Relaxed structures from a DFT study of Rh(CF3C(O)CC(CF3)O)(CO)2 adsorbed on Rh(211)

They can include metastable forms and reference structures, such as a clean host or a free molecule. Learned potentials proposed many of the starting structures, and made any amorphous part.

A slab (C7F6O4Rh121), relaxed in rev-vdW-DF2 with the first 60 atoms held:
138
Lattice="13.4753 0 0 -2.6951 13.2031 0 0 0 25" pbc="T T F"
Rh 6.738 0 6
Rh -0.27 1.32 6
Rh 6.199 2.641 6
Rh -0.808 3.961 6
Rh 5.66 5.281 6
Rh -1.347 6.601 6
Rh 5.121 7.922 6
Rh -1.887 9.242 6
Rh 4.582 10.562 6
Rh -2.426 11.883 6
Rh 2.156 0.44 6.778
Rh 8.624 1.76 6.778
Rh 1.617 3.081 6.778
Rh 8.085 4.401 6.778
Rh 1.078 5.721 6.778
Rh 7.546 7.042 6.778
Rh 0.539 8.362 6.778
Rh 7.007 9.682 6.778
Rh 0 11.002 6.778
Rh 6.468 12.323 6.778
Rh 11.05 0.88 7.556
Rh 4.043 2.2 7.556
Rh 10.511 3.521 7.556
Rh 3.504 4.841 7.556
Rh 9.972 6.161 7.556
Rh 2.965 7.482 7.556
Rh 9.433 8.802 7.556
Rh 2.426 10.122 7.556
Rh 8.894 11.443 7.556
Rh 1.887 12.763 7.556
Rh 0 0 8.334
Rh 6.468 1.32 8.334
Rh -0.539 2.641 8.334
Rh 5.929 3.961 8.334
Rh -1.078 5.281 8.334
Rh 5.39 6.601 8.334
Rh -1.617 7.922 8.334
Rh 4.851 9.242 8.334
Rh -2.156 10.562 8.334
Rh 4.312 11.883 8.334
Rh 8.894 0.44 9.112
Rh 1.887 1.76 9.112
Rh 8.355 3.081 9.112
Rh 1.347 4.401 9.112
Rh 7.816 5.721 9.112
Rh 0.808 7.042 9.112
Rh 7.277 8.362 9.112
Rh 0.27 9.682 9.112
Rh 6.738 11.002 9.112
Rh -0.269 12.323 9.112
Rh 4.312 0.88 9.89
Rh 10.78 2.2 9.89
Rh 3.773 3.521 9.89
Rh 10.241 4.841 9.89
Rh 3.234 6.161 9.89
Rh 9.702 7.482 9.89
Rh 2.695 8.802 9.89
Rh 9.163 10.122 9.89
Rh 2.156 11.443 9.89
Rh 8.624 12.763 9.89
Rh 6.185 2.635 10.649
Rh 11.578 9.235 10.643
Rh 13.183 1.317 10.657
Rh 12.645 3.955 10.65
Rh 5.643 5.277 10.651
Rh 12.108 6.595 10.652
Rh 5.102 7.917 10.651
Rh 4.564 10.56 10.653
Rh 11.028 11.888 10.65
Rh 4.03 13.2 10.652
Rh 2.123 0.428 11.416
Rh 8.603 1.751 11.399
Rh 1.587 3.069 11.396
Rh 8.058 4.402 11.398
Rh 1.044 5.713 11.393
Rh 7.51 7.048 11.422
Rh 0.507 8.36 11.399
Rh 6.973 9.662 11.427
Rh -0.032 11.009 11.413
Rh 6.443 12.309 11.397
Rh 11.06 0.87 12.191
Rh 4.048 2.198 12.174
Rh 10.51 3.528 12.19
Rh 3.499 4.84 12.173
Rh 9.968 6.178 12.191
Rh 2.959 7.482 12.174
Rh 9.423 8.803 12.174
Rh 2.421 10.127 12.175
Rh 8.885 11.439 12.174
Rh 1.86 12.759 12.197
Rh 0.006 0 13.049
Rh 6.469 1.324 13.033
Rh -0.53 2.645 13.029
Rh 5.937 3.955 13.033
Rh -1.078 5.282 13.033
Rh 5.374 6.583 13.017
Rh -1.606 7.92 13.022
Rh 4.837 9.243 13.02
Rh 11.324 10.529 12.95
Rh 4.314 11.896 13.041
Rh 8.891 0.435 13.697
Rh 1.892 1.786 13.699
Rh 8.349 3.078 13.695
Rh 1.335 4.406 13.694
Rh 7.807 5.711 13.692
Rh 0.798 7.036 13.695
Rh 0.273 9.67 13.702
Rh 6.707 11.005 13.695
Rh 7.215 8.331 13.791
Rh -0.274 12.329 13.908
Rh 4.307 0.912 14.419
Rh 10.725 2.209 14.42
Rh 3.728 3.53 14.412
Rh 10.187 4.84 14.42
Rh 3.181 6.152 14.414
Rh 2.651 8.779 14.416
Rh 9.083 10.091 14.42
Rh 2.156 11.411 14.42
Rh 9.693 7.494 14.462
Rh 8.578 12.78 14.507
Rh 10.983 11.724 15.29
O 6.934 8.287 15.867
C -0.631 12.348 15.87
C 9.255 8.833 16.057
C 9.721 13.048 16.125
C 7.951 8.58 16.574
O 11.208 10.083 16.704
C 10.478 9.068 16.8
O -0.105 12.545 16.901
O 12.412 0.479 17.114
F -1.302 7.423 17.084
C 11.084 7.953 17.693
F 10.204 6.948 17.912
C 7.604 8.733 18.071
F 6.553 9.563 18.222
F 7.279 7.537 18.603
F 8.639 9.243 18.778
F 11.47 8.444 18.881

A slab (C7F6O4Rh121), relaxed in rev-vdW-DF2 with the first 60 atoms held:
138
Lattice="13.4753 0 0 -2.6951 13.2031 0 0 0 25" pbc="T T F"
Rh 6.738 0 6
Rh -0.27 1.32 6
Rh 6.199 2.641 6
Rh -0.808 3.961 6
Rh 5.66 5.281 6
Rh -1.347 6.601 6
Rh 5.121 7.922 6
Rh -1.887 9.242 6
Rh 4.582 10.562 6
Rh -2.426 11.883 6
Rh 2.156 0.44 6.778
Rh 8.624 1.76 6.778
Rh 1.617 3.081 6.778
Rh 8.085 4.401 6.778
Rh 1.078 5.721 6.778
Rh 7.546 7.042 6.778
Rh 0.539 8.362 6.778
Rh 7.007 9.682 6.778
Rh 0 11.002 6.778
Rh 6.468 12.323 6.778
Rh 11.05 0.88 7.556
Rh 4.043 2.2 7.556
Rh 10.511 3.521 7.556
Rh 3.504 4.841 7.556
Rh 9.972 6.161 7.556
Rh 2.965 7.482 7.556
Rh 9.433 8.802 7.556
Rh 2.426 10.122 7.556
Rh 8.894 11.443 7.556
Rh 1.887 12.763 7.556
Rh 0 0 8.334
Rh 6.468 1.32 8.334
Rh -0.539 2.641 8.334
Rh 5.929 3.961 8.334
Rh -1.078 5.281 8.334
Rh 5.39 6.601 8.334
Rh -1.617 7.922 8.334
Rh 4.851 9.242 8.334
Rh -2.156 10.562 8.334
Rh 4.312 11.883 8.334
Rh 8.894 0.44 9.112
Rh 1.887 1.76 9.112
Rh 8.355 3.081 9.112
Rh 1.347 4.401 9.112
Rh 7.816 5.721 9.112
Rh 0.808 7.042 9.112
Rh 7.277 8.362 9.112
Rh 0.27 9.682 9.112
Rh 6.738 11.002 9.112
Rh -0.269 12.323 9.112
Rh 4.312 0.88 9.89
Rh 10.78 2.2 9.89
Rh 3.773 3.521 9.89
Rh 10.241 4.841 9.89
Rh 3.234 6.161 9.89
Rh 9.702 7.482 9.89
Rh 2.695 8.802 9.89
Rh 9.163 10.122 9.89
Rh 2.156 11.443 9.89
Rh 8.624 12.763 9.89
Rh 6.713 0.002 10.644
Rh 13.186 1.313 10.647
Rh 12.647 3.956 10.646
Rh 12.115 6.602 10.648
Rh 5.095 7.923 10.645
Rh 11.577 9.238 10.645
Rh 11.035 11.875 10.645
Rh 6.174 2.65 10.671
Rh 5.644 5.269 10.658
Rh 4.557 10.563 10.655
Rh 2.125 0.43 11.393
Rh 8.583 1.764 11.393
Rh 1.587 3.074 11.397
Rh 8.036 4.399 11.415
Rh 1.046 5.715 11.397
Rh 7.512 7.041 11.408
Rh 0.513 8.348 11.402
Rh 6.974 9.672 11.408
Rh -0.023 10.988 11.396
Rh 6.436 12.315 11.388
Rh 11.043 0.884 12.165
Rh 4.046 2.206 12.186
Rh 10.501 3.529 12.168
Rh 3.501 4.83 12.173
Rh 9.924 6.163 12.184
Rh 2.955 7.466 12.206
Rh 9.414 8.799 12.191
Rh 2.43 10.119 12.185
Rh 8.895 11.44 12.167
Rh 1.882 12.764 12.184
Rh 5.384 6.608 12.927
Rh 6.464 1.325 13.025
Rh 12.924 2.63 13.024
Rh 12.376 5.283 13.021
Rh 11.855 7.927 13.024
Rh 4.86 9.267 13.02
Rh -2.15 10.56 13.025
Rh 4.315 11.905 13.02
Rh 10.768 13.182 13.02
Rh 5.918 3.964 13.32
Rh 8.886 0.446 13.69
Rh 1.821 1.728 13.691
Rh 8.372 3.059 13.691
Rh 1.273 4.391 13.677
Rh 0.768 7.015 13.697
Rh 0.274 9.661 13.701
Rh 6.739 11.046 13.688
Rh -0.287 12.311 13.686
Rh 7.802 5.756 13.758
Rh 7.297 8.426 13.877
Rh 4.221 0.856 14.414
Rh 10.745 2.195 14.406
Rh 10.228 4.838 14.41
Rh 9.728 7.479 14.425
Rh 9.181 10.181 14.421
Rh 2.097 11.455 14.421
Rh 8.582 12.78 14.408
Rh 3.597 3.45 14.461
Rh 3.228 6.112 14.509
Rh 2.658 8.808 14.476
Rh 5.146 7.816 15.347
C 5.897 4.626 15.415
O 6.667 5.758 15.459
C 4.431 4.796 15.63
C 4.025 9.375 15.807
C 6.932 8.649 15.855
F 7.783 3.374 16.294
F 5.823 2.428 16.479
C 6.452 3.628 16.468
C 3.871 5.706 16.623
O 4.094 10.248 16.602
O 7.466 9.072 16.812
F 1.992 4.242 17.014
O 4.548 6.719 17.076
C 2.679 5.304 17.507
F 6.321 4.156 17.703
F 1.811 6.327 17.653
F 3.125 4.959 18.735

A slab (C7F6O4Rh121), relaxed in rev-vdW-DF2 with the first 60 atoms held:
138
Lattice="13.4753 0 0 -2.6951 13.2031 0 0 0 25" pbc="T T F"
Rh 6.738 0 6
Rh -0.27 1.32 6
Rh 6.199 2.641 6
Rh -0.808 3.961 6
Rh 5.66 5.281 6
Rh -1.347 6.601 6
Rh 5.121 7.922 6
Rh -1.887 9.242 6
Rh 4.582 10.562 6
Rh -2.426 11.883 6
Rh 2.156 0.44 6.778
Rh 8.624 1.76 6.778
Rh 1.617 3.081 6.778
Rh 8.085 4.401 6.778
Rh 1.078 5.721 6.778
Rh 7.546 7.042 6.778
Rh 0.539 8.362 6.778
Rh 7.007 9.682 6.778
Rh 0 11.002 6.778
Rh 6.468 12.323 6.778
Rh 11.05 0.88 7.556
Rh 4.043 2.2 7.556
Rh 10.511 3.521 7.556
Rh 3.504 4.841 7.556
Rh 9.972 6.161 7.556
Rh 2.965 7.482 7.556
Rh 9.433 8.802 7.556
Rh 2.426 10.122 7.556
Rh 8.894 11.443 7.556
Rh 1.887 12.763 7.556
Rh 0 0 8.334
Rh 6.468 1.32 8.334
Rh -0.539 2.641 8.334
Rh 5.929 3.961 8.334
Rh -1.078 5.281 8.334
Rh 5.39 6.601 8.334
Rh -1.617 7.922 8.334
Rh 4.851 9.242 8.334
Rh -2.156 10.562 8.334
Rh 4.312 11.883 8.334
Rh 8.894 0.44 9.112
Rh 1.887 1.76 9.112
Rh 8.355 3.081 9.112
Rh 1.347 4.401 9.112
Rh 7.816 5.721 9.112
Rh 0.808 7.042 9.112
Rh 7.277 8.362 9.112
Rh 0.27 9.682 9.112
Rh 6.738 11.002 9.112
Rh -0.269 12.323 9.112
Rh 4.312 0.88 9.89
Rh 10.78 2.2 9.89
Rh 3.773 3.521 9.89
Rh 10.241 4.841 9.89
Rh 3.234 6.161 9.89
Rh 9.702 7.482 9.89
Rh 2.695 8.802 9.89
Rh 9.163 10.122 9.89
Rh 2.156 11.443 9.89
Rh 8.624 12.763 9.89
Rh 12.118 6.592 10.643
Rh 4.028 13.194 10.646
Rh 13.182 1.316 10.651
Rh 6.183 2.637 10.651
Rh 12.645 3.956 10.657
Rh 5.643 5.277 10.651
Rh 5.104 7.919 10.653
Rh 11.566 9.247 10.652
Rh 4.571 10.557 10.651
Rh 11.026 11.883 10.651
Rh 2.125 0.429 11.396
Rh 8.596 1.76 11.396
Rh 1.582 3.074 11.393
Rh 8.052 4.412 11.428
Rh 1.055 5.722 11.393
Rh 7.517 7.022 11.427
Rh 0.502 8.368 11.415
Rh 6.985 9.662 11.401
Rh -0.033 10.991 11.413
Rh 6.448 12.309 11.398
Rh 11.047 0.888 12.193
Rh 4.038 2.2 12.172
Rh 10.507 3.542 12.206
Rh 3.499 4.841 12.175
Rh 9.969 6.17 12.177
Rh 2.961 7.487 12.175
Rh 9.427 8.795 12.179
Rh 2.402 10.116 12.195
Rh 8.904 11.43 12.187
Rh 1.889 12.758 12.172
Rh 0.008 0.006 13.027
Rh 6.466 1.301 13.024
Rh -0.54 2.644 13.035
Rh 5.911 3.94 13.02
Rh -1.061 5.285 13.016
Rh 5.379 6.601 13.022
Rh 11.856 7.887 12.963
Rh 4.858 9.248 13.04
Rh -2.151 10.57 13.036
Rh 4.313 11.88 13.03
Rh 8.883 0.421 13.691
Rh 1.874 1.768 13.693
Rh 8.33 3.04 13.683
Rh 1.336 4.398 13.695
Rh 0.816 7.033 13.703
Rh 7.261 8.357 13.704
Rh 6.734 10.991 13.696
Rh -0.267 12.353 13.697
Rh 7.761 5.691 13.762
Rh 0.271 9.699 13.898
Rh 4.267 0.89 14.412
Rh 10.718 2.173 14.421
Rh 3.721 3.513 14.415
Rh 3.191 6.14 14.416
Rh 2.696 8.771 14.42
Rh 2.157 11.478 14.418
Rh 8.569 12.761 14.418
Rh 10.188 4.806 14.485
Rh 9.656 7.448 14.479
Rh 9.113 10.137 14.507
Rh 11.522 9.158 15.27
O 7.702 5.589 15.793
C -0.123 9.867 15.85
C 10.015 6.197 16.066
C 8.912 5.245 16.223
C 10.218 10.41 16.156
O 11.797 7.631 16.714
F 7.821 3.216 16.802
C 11.198 6.531 16.825
O 0.384 10.152 16.869
C 8.777 4.079 17.226
F 12.323 4.451 17.225
O 10.167 11.012 17.162
F 9.911 3.356 17.378
C 11.906 5.585 17.839
F 8.401 4.532 18.441
F -0.49 6.176 18.369
F 11.074 5.256 18.849

A slab (C7F6O4Rh121), relaxed in rev-vdW-DF2 with the first 60 atoms held:
138
Lattice="13.4753 0 0 -2.6951 13.2031 0 0 0 25" pbc="T T F"
Rh 6.738 0 6
Rh -0.27 1.32 6
Rh 6.199 2.641 6
Rh -0.808 3.961 6
Rh 5.66 5.281 6
Rh -1.347 6.601 6
Rh 5.121 7.922 6
Rh -1.887 9.242 6
Rh 4.582 10.562 6
Rh -2.426 11.883 6
Rh 2.156 0.44 6.778
Rh 8.624 1.76 6.778
Rh 1.617 3.081 6.778
Rh 8.085 4.401 6.778
Rh 1.078 5.721 6.778
Rh 7.546 7.042 6.778
Rh 0.539 8.362 6.778
Rh 7.007 9.682 6.778
Rh 0 11.002 6.778
Rh 6.468 12.323 6.778
Rh 11.05 0.88 7.556
Rh 4.043 2.2 7.556
Rh 10.511 3.521 7.556
Rh 3.504 4.841 7.556
Rh 9.972 6.161 7.556
Rh 2.965 7.482 7.556
Rh 9.433 8.802 7.556
Rh 2.426 10.122 7.556
Rh 8.894 11.443 7.556
Rh 1.887 12.763 7.556
Rh 0 0 8.334
Rh 6.468 1.32 8.334
Rh -0.539 2.641 8.334
Rh 5.929 3.961 8.334
Rh -1.078 5.281 8.334
Rh 5.39 6.601 8.334
Rh -1.617 7.922 8.334
Rh 4.851 9.242 8.334
Rh -2.156 10.562 8.334
Rh 4.312 11.883 8.334
Rh 8.894 0.44 9.112
Rh 1.887 1.76 9.112
Rh 8.355 3.081 9.112
Rh 1.347 4.401 9.112
Rh 7.816 5.721 9.112
Rh 0.808 7.042 9.112
Rh 7.277 8.362 9.112
Rh 0.27 9.682 9.112
Rh 6.738 11.002 9.112
Rh -0.269 12.323 9.112
Rh 4.312 0.88 9.89
Rh 10.78 2.2 9.89
Rh 3.773 3.521 9.89
Rh 10.241 4.841 9.89
Rh 3.234 6.161 9.89
Rh 9.702 7.482 9.89
Rh 2.695 8.802 9.89
Rh 9.163 10.122 9.89
Rh 2.156 11.443 9.89
Rh 8.624 12.763 9.89
Rh 6.184 2.632 10.65
Rh 5.105 7.91 10.644
Rh 4.027 13.195 10.65
Rh 13.186 1.317 10.653
Rh 12.648 3.959 10.653
Rh 5.638 5.268 10.651
Rh 12.112 6.6 10.66
Rh 11.577 9.243 10.657
Rh 4.559 10.555 10.658
Rh 11.03 11.88 10.659
Rh 2.122 0.438 11.396
Rh 8.598 1.747 11.394
Rh 1.585 3.084 11.403
Rh 8.056 4.401 11.423
Rh 1.052 5.723 11.406
Rh 7.532 7.013 11.399
Rh 0.522 8.356 11.398
Rh 6.983 9.672 11.405
Rh -0.027 10.996 11.395
Rh 6.444 12.286 11.442
Rh 11.051 0.871 12.18
Rh 4.035 2.209 12.183
Rh 10.515 3.533 12.184
Rh 3.504 4.848 12.188
Rh 9.976 6.168 12.193
Rh 2.962 7.483 12.189
Rh 9.446 8.804 12.167
Rh 2.416 10.128 12.181
Rh 8.887 11.431 12.194
Rh 1.877 12.764 12.181
Rh -0.002 0.004 13.045
Rh 6.468 1.316 13.028
Rh -0.535 2.645 13.032
Rh 5.929 3.937 13.017
Rh -1.063 5.287 13.045
Rh 5.392 6.575 12.979
Rh 11.854 7.931 13.032
Rh 4.835 9.247 12.964
Rh 11.302 10.567 13.03
Rh 4.292 11.891 13.019
Rh 8.875 0.437 13.698
Rh 1.874 1.773 13.694
Rh 8.351 3.051 13.688
Rh 1.367 4.437 13.709
Rh 7.805 5.671 13.749
Rh 0.788 7.05 13.714
Rh 7.237 8.285 13.684
Rh 0.256 9.681 13.698
Rh -0.295 12.322 13.69
Rh 6.677 10.985 13.783
Rh 4.248 0.874 14.413
Rh 10.734 2.179 14.41
Rh 3.732 3.501 14.427
Rh 10.236 4.79 14.428
Rh 2.084 11.471 14.421
Rh 8.574 12.779 14.421
Rh 3.285 6.181 14.526
Rh 9.674 7.462 14.485
Rh 2.604 8.866 14.516
Rh 9.05 10.131 14.471
Rh 5.1 8.245 15.389
C 7.916 8.274 15.607
O 6.4 10.097 15.74
O 7.665 5.88 15.778
C 4.483 6.413 16.035
C 7.681 9.662 16.039
C 8.331 6.974 16.133
C 3.517 9.219 16.229
O 4.865 5.954 17.049
O 3.377 9.724 17.28
C 8.181 10.303 17.337
F 9.796 5.59 17.377
C 9.091 6.754 17.445
F 9.535 10.32 17.409
F 7.762 11.588 17.421
F 9.97 7.742 17.706
F 7.716 9.649 18.426
F 8.245 6.653 18.489
